Relaxed structures: P-3m1 Nd2O2Se(01-11) on Pmc21 AlInN2(100) [wurtzite (11-20)]

3 cells of Nd2O2Se(01-11) on 3 of AlInN2(100), with [1-213] along [01-1]; the film is strained by +1.8% and −2.7% in the plane and +0.2% along its normal. The learned potential PET-MAD placed the film on the substrate, for up to three pairs of terminations. DFT then relaxed up to 6 Å on each side of the interface, with the rest of the substrate held and the rest of the film rigid, and the same atoms of each slab alone.

The strained slab of P-3m1 Nd2O2Se(01-11) alone (36 Nd, 36 O and 18 Se atoms), relaxed in r2SCAN+rVV10:
90
Lattice="5.3682 5.7621 0 -10.7364 5.7621 0 0 0 30.72" pbc="T T F"
O 3.551 5.039 6.91
O -0.028 6.96 6.91
O -3.607 8.881 6.91
Se -0.236 2.25 7.391
Se -3.815 4.171 7.39
Se -7.394 6.091 7.39
Nd 2.237 6.889 7.477
Nd -1.342 8.81 7.477
Nd -4.921 10.73 7.477
Nd 2.592 3.245 7.866
Nd -0.986 5.165 7.866
Nd -4.565 7.086 7.866
O 1.269 5.074 8.621
O -2.311 6.995 8.621
O -5.889 8.916 8.621
O -2.869 1.629 9.775
O -6.448 3.55 9.775
O -10.027 5.471 9.775
Nd -0.599 1.566 10.523
Nd -4.178 3.486 10.523
Nd -7.757 5.407 10.523
Se 2.245 2.59 10.737
Se -1.334 4.511 10.737
Se -4.912 6.432 10.737
Nd 1.52 5.557 10.879
Nd -2.059 7.478 10.879
Nd -5.637 9.399 10.879
O 3.79 5.5 11.604
O 0.211 7.42 11.604
O -3.367 9.341 11.604
O -0.376 1.978 12.915
O -3.955 3.899 12.915
O -7.534 5.82 12.915
Nd -1.672 3.828 13.679
Nd -5.251 5.749 13.679
Nd -8.83 7.67 13.679
Se 1.155 4.866 13.816
Se -2.424 6.787 13.816
Se -6.003 8.707 13.816
Nd 3.986 5.903 13.954
Nd 0.407 7.823 13.954
Nd -3.172 9.744 13.954
O -2.679 1.989 14.72
O -6.258 3.91 14.72
O -9.837 5.83 14.72
O 2.111 2.328 16.024
O -1.468 4.249 16.024
O -5.047 6.17 16.024
Nd 0.815 4.178 16.787
Nd -2.764 6.099 16.787
Nd -6.343 8.02 16.787
Se 3.642 5.216 16.924
Se 0.063 7.137 16.924
Se -3.516 9.058 16.924
Nd -2.474 2.411 17.062
Nd -6.053 4.332 17.062
Nd -9.632 6.253 17.062
O -0.192 2.339 17.828
O -3.771 4.26 17.828
O -7.35 6.18 17.828
O 1.019 4.599 19.133
O -2.56 6.52 19.133
O -6.138 8.441 19.133
Nd 3.296 4.561 19.912
Nd -0.283 6.482 19.912
Nd -3.862 8.403 19.912
Se -2.804 1.754 20.08
Se -6.383 3.674 20.08
Se -9.962 5.595 20.08
Nd 0.037 2.771 20.262
Nd -3.542 4.691 20.262
Nd -7.121 6.612 20.262
O 2.313 2.714 21.047
O -1.266 4.635 21.047
O -4.845 6.555 21.047
O 3.53 5.008 22.229
O -0.049 6.929 22.229
O -3.628 8.85 22.229
Nd 2.213 6.859 23.012
Nd -1.366 8.78 23.012
Nd -4.944 10.7 23.012
Nd 2.556 3.186 23.429
Nd -1.023 5.107 23.429
Nd -4.602 7.028 23.429
Se -0.333 2.08 23.528
Se -3.912 4.001 23.528
Se -7.491 5.921 23.528
O 1.259 5.067 23.985
O -2.32 6.988 23.985
O -5.899 8.908 23.985

The interface (36 Al, 36 In, 72 N, 36 Nd, 36 O and 18 Se atoms), relaxed in r2SCAN+rVV10:
234
Lattice="5.3682 5.7621 0 -10.7364 5.7621 0 0 0 50.4" pbc="T T F"
N -3.545 2.096 6.579
N 1.824 2.096 6.579
N -6.229 3.668 6.578
N -0.86 3.668 6.578
N -3.545 7.858 6.579
N -6.229 9.431 6.578
Al 0.074 2.176 6.893
Al -2.609 3.588 6.893
Al 2.759 3.588 6.893
Al -5.294 7.938 6.893
Al 0.074 7.938 6.893
Al -2.609 9.351 6.893
In -5.394 4.79 8.164
In -0.026 4.79 8.164
In -8.078 6.738 8.163
In -2.71 6.738 8.163
In 2.658 6.738 8.163
In -5.394 10.552 8.164
N -0.536 1.093 8.285
N -8.587 4.671 8.286
N -3.219 4.671 8.286
N 2.15 4.671 8.286
N -5.904 6.856 8.285
N -0.536 6.856 8.285
Al 0.015 1.969 9.922
N -3.467 2.084 9.874
N 1.902 2.084 9.874
N -6.149 3.679 9.873
N -0.781 3.679 9.873
Al -2.668 3.794 9.922
Al 2.7 3.794 9.922
Al -5.353 7.731 9.922
Al 0.015 7.731 9.922
N -3.467 7.846 9.874
N -6.149 9.441 9.873
Al -2.668 9.556 9.922
N -0.499 1.093 11.534
N -8.551 4.669 11.534
In -5.364 4.748 11.534
N -3.183 4.669 11.534
In 0.004 4.748 11.534
N 2.185 4.669 11.534
In -8.048 6.776 11.534
In -2.68 6.776 11.534
In 2.688 6.776 11.534
N -5.867 6.855 11.534
N -0.499 6.855 11.534
In -5.364 10.511 11.534
Al 0.011 1.957 13.179
N -3.481 2.109 13.179
N 1.888 2.109 13.179
N -6.165 3.653 13.179
N -0.796 3.653 13.179
Al -2.673 3.805 13.179
Al 2.695 3.805 13.179
Al -5.357 7.719 13.179
Al 0.011 7.719 13.179
N -3.481 7.871 13.179
N -6.165 9.415 13.179
Al -2.673 9.568 13.179
N -0.499 1.093 14.823
N -8.551 4.669 14.823
In -5.364 4.748 14.823
N -3.183 4.669 14.823
In 0.004 4.748 14.823
N 2.185 4.669 14.823
In -8.048 6.776 14.823
In -2.68 6.776 14.823
In 2.688 6.776 14.823
N -5.867 6.855 14.823
N -0.499 6.855 14.823
In -5.364 10.511 14.823
Al 0.011 1.957 16.467
N -3.481 2.109 16.467
N 1.888 2.109 16.467
N -6.165 3.653 16.467
N -0.796 3.653 16.467
Al -2.673 3.805 16.467
Al 2.695 3.805 16.467
Al -5.357 7.719 16.467
Al 0.011 7.719 16.467
N -3.481 7.871 16.467
N -6.165 9.415 16.467
Al -2.673 9.568 16.467
N -0.499 1.093 18.111
N -8.551 4.669 18.111
In -5.364 4.748 18.111
N -3.183 4.669 18.111
In 0.004 4.748 18.111
N 2.185 4.669 18.111
In -8.048 6.776 18.111
In -2.68 6.776 18.111
In 2.688 6.776 18.111
N -5.867 6.855 18.111
N -0.499 6.855 18.111
In -5.364 10.511 18.111
Al 0.011 1.957 19.755
N -3.481 2.109 19.755
N 1.888 2.109 19.755
N -6.165 3.653 19.755
N -0.796 3.653 19.755
Al -2.673 3.805 19.755
Al 2.695 3.805 19.755
Al -5.357 7.719 19.755
Al 0.011 7.719 19.755
N -3.481 7.871 19.755
N -6.165 9.415 19.755
Al -2.673 9.568 19.755
N -0.528 1.06 21.336
N -8.536 4.658 21.381
In -5.366 4.727 21.415
N -3.199 4.661 21.394
In -0.026 4.748 21.417
N 2.172 4.687 21.396
In -8.034 6.756 21.373
In -2.697 6.783 21.424
In 2.671 6.787 21.405
N -5.847 6.869 21.44
N -0.508 6.855 21.38
In -5.351 10.511 21.389
N 1.808 2.156 22.921
Al -0.071 1.901 22.98
N -0.89 3.578 22.989
Al 2.699 3.802 23.019
N -3.478 2.054 23.139
N -6.133 3.592 23.097
Al -2.755 3.802 23.084
Al 0.023 7.621 23.089
Al -5.328 7.786 23.104
N -3.442 7.905 23.129
N -6.134 9.486 23.093
Al -2.627 9.608 23.062
In -8.023 7.005 24.538
N -0.589 1.05 24.582
In 0.024 4.476 24.627
N -3.409 4.751 24.606
N -8.373 4.899 24.565
In -5.533 4.989 24.583
N -0.417 6.532 24.554
In 2.659 6.495 24.632
In -2.505 6.71 24.637
In -5.143 10.602 24.647
N 2.177 4.399 24.749
N -5.888 7.076 24.757
O -1.297 3.775 26.319
O -8.881 7.347 26.463
O -5.474 5.103 26.823
Nd -3.665 3.71 26.901
Nd -0.348 1.777 27.042
Se -1.838 8.247 26.956
Nd -7.727 5.391 27.193
Nd 2.745 3.532 27.278
Se 2.157 6.596 27.27
Se -5.214 10.193 27.275
Nd -4.619 7.192 27.355
Nd -0.684 5.615 27.523
O 0.646 3.632 28.207
O -2.939 5.448 28.152
O -6.739 7.365 28.193
O -0.637 1.308 29.442
O -4.25 3.195 29.44
O -7.884 5.069 29.501
Nd 2.463 7.157 30.226
Nd -1.134 9.027 30.187
Nd -4.765 10.963 30.247
Se 3.163 4.186 30.32
Se -4.027 7.978 30.285
Se -0.406 6.098 30.38
Nd 0.346 3.141 30.487
Nd -3.288 5.037 30.466
Nd -6.871 6.971 30.493
O -5.547 5.107 31.241
O -1.935 3.218 31.259
O -9.116 7.041 31.269
O 2.201 6.704 32.552
O -1.377 8.625 32.552
O -4.956 10.545 32.552
Nd 3.497 4.854 33.315
Nd -0.082 6.775 33.315
Nd -3.66 8.695 33.315
Se 0.67 3.816 33.452
Se -2.909 5.737 33.452
Se -6.487 7.657 33.452
Nd -2.161 2.78 33.59
Nd -5.74 4.7 33.59
Nd -9.318 6.621 33.59
O -0.864 0.931 34.356
O -4.442 2.852 34.356
O -8.021 4.773 34.356
O 3.293 4.433 35.66
O -0.286 6.354 35.66
O -3.864 8.274 35.66
Nd 1.01 4.504 36.423
Nd -2.569 6.425 36.423
Nd -6.148 8.345 36.423
Se -1.817 3.466 36.561
Se -5.396 5.387 36.561
Se -8.974 7.307 36.561
Nd 4.299 6.271 36.699
Nd 0.72 8.192 36.699
Nd -2.858 10.112 36.699
O 2.017 6.343 37.465
O -1.561 8.264 37.465
O -5.14 10.185 37.465
O 0.806 4.083 38.769
O -2.773 6.004 38.769
O -6.351 7.924 38.769
Nd -1.47 4.121 39.548
Nd -5.049 6.042 39.548
Nd -8.628 7.962 39.548
Se -0.739 1.166 39.717
Se -4.317 3.087 39.717
Se -7.896 5.008 39.717
Nd 1.788 5.911 39.898
Nd -1.79 7.832 39.898
Nd -5.369 9.753 39.898
O 3.091 4.047 40.684
O -0.487 5.968 40.684
O -4.066 7.889 40.684
O -1.704 3.674 41.865
O -5.283 5.595 41.865
O -8.862 7.515 41.865
Nd -0.388 1.823 42.648
Nd -3.967 3.744 42.648
Nd -7.545 5.665 42.648
Nd 2.848 3.575 43.066
Nd -0.731 5.496 43.066
Nd -4.309 7.417 43.066
Se 2.158 6.602 43.164
Se -1.42 8.523 43.164
Se -4.999 10.444 43.164
O 0.566 3.615 43.622
O -3.013 5.536 43.622
O -6.591 7.457 43.622
